Relaxed surfaces of RbAu (Pm-3m)

Miller indices refer to the conventional cell with roughly a = 4.0 Å. A slab's termination, or an adsorbate's site, needn't be the most stable one. Unless it was free, the lattice is the bulk crystal's, which may come from another functional.

A (111) slab with Rb beyond the crystal's formula (5 Au and 6 Rb atoms, net moment 0.3 μB), relaxed in r2SCAN+rVV10:
11
Lattice="5.7004 0 0 2.8502 4.9367 0 0 0 27.5359" pbc="T T F"
Rb 0 0 7.913
Au 2.85 1.646 9.019
Rb 5.7 3.291 10.388
Au 0 0 11.348
Rb 2.85 1.646 12.631
Au 5.7 3.291 13.768
Rb 0 0 14.905
Au 2.85 1.646 16.188
Rb 5.7 3.291 17.148
Au 0 0 18.517
Rb 2.85 1.646 19.623

A (111) slab with Rb4 beyond the crystal's formula (10 Au and 14 Rb atoms, net moment 0.2 μB), relaxed in r2SCAN+rVV10:
24
Lattice="5.7004 0 0 0 9.8734 0 0 0 29.863" pbc="T T F"
Rb 0 0.097 7.645
Rb 2.85 4.755 7.755
Au 0 3.253 9.106
Rb 2.85 1.65 10.384
Rb 0 6.543 10.383
Au 0 0.008 11.273
Au 2.85 4.918 11.299
Rb 0 3.288 12.628
Rb 2.85 8.225 12.649
Au 2.85 1.645 13.773
Au 0 6.579 13.788
Rb 0 0 14.932
Rb 2.85 4.937 14.932
Au 0 3.294 16.075
Au 2.85 8.228 16.09
Rb 2.85 1.648 17.214
Rb 0 6.585 17.235
Au 2.85 4.955 18.564
Au 0 9.865 18.59
Rb 0 3.331 19.48
Rb 2.85 8.223 19.479
Au 0 6.62 20.757
Rb 2.85 5.118 22.108
Rb 0 9.776 22.218

A (111) slab with Rb2 beyond the crystal's formula (10 Au and 12 Rb atoms, net moment 0.9 μB), relaxed in r2SCAN+rVV10:
22
Lattice="5.7004 0 0 0 9.8734 0 0 0 29.863" pbc="T T F"
Rb 0 9.644 7.729
Au 2.85 8.405 9.14
Rb 0 6.478 10.184
Rb 2.85 1.762 10.362
Au 0 0.001 11.151
Au 2.85 4.981 11.483
Rb 2.85 8.28 12.587
Rb 0 3.275 12.77
Au 0 6.599 13.635
Au 2.85 1.639 13.802
Rb 0 0 14.932
Rb 2.85 4.937 14.932
Au 2.85 8.234 16.061
Au 0 3.274 16.228
Rb 0 6.598 17.093
Rb 2.85 1.593 17.276
Au 2.85 4.892 18.38
Au 0 -0.001 18.712
Rb 2.85 8.112 19.501
Rb 0 3.396 19.679
Au 2.85 1.468 20.723
Rb 0 0.229 22.134

A (111) slab with Rb4 beyond the crystal's formula (10 Au and 14 Rb atoms, net moment 0.1 μB), relaxed in r2SCAN+rVV10:
24
Lattice="5.7004 0 0 0 9.8734 0 0 0 32.1902" pbc="T T F"
Rb 0 0.007 7.494
Rb 0 6.432 10.189
Rb 2.85 1.777 10.366
Au 0 9.852 11.189
Au 2.85 4.978 11.545
Rb 2.85 8.277 12.617
Rb 0 3.247 12.758
Au 0 6.557 13.602
Au 2.85 1.658 13.802
Rb 0 9.842 14.885
Rb 2.85 4.961 15.018
Au 0 3.235 16.137
Au 2.85 8.284 16.053
Rb 0 6.558 17.172
Rb 2.85 1.677 17.305
Au 0 9.861 18.389
Au 2.85 4.962 18.589
Rb 2.85 8.272 19.432
Rb 0 3.242 19.573
Au 0 6.541 20.645
Au 2.85 1.667 21.001
Rb 0 9.741 21.824
Rb 2.85 5.087 22.001
Rb 2.85 1.638 24.696

A (111) slab with Rb3 beyond the crystal's formula (4 Au and 7 Rb atoms), relaxed in r2SCAN+rVV10:
11
Lattice="5.7004 0 0 2.8502 4.9367 0 0 0 29.863" pbc="T T F"
Rb 0 0 7.505
Rb 5.7 3.291 10.383
Au 0 0 11.279
Rb 2.85 1.646 12.653
Au 5.7 3.291 13.776
Rb 0 0 14.932
Au 2.85 1.646 16.087
Rb 5.7 3.291 17.21
Au 0 0 18.584
Rb 2.85 1.646 19.48
Rb 0 0 22.358
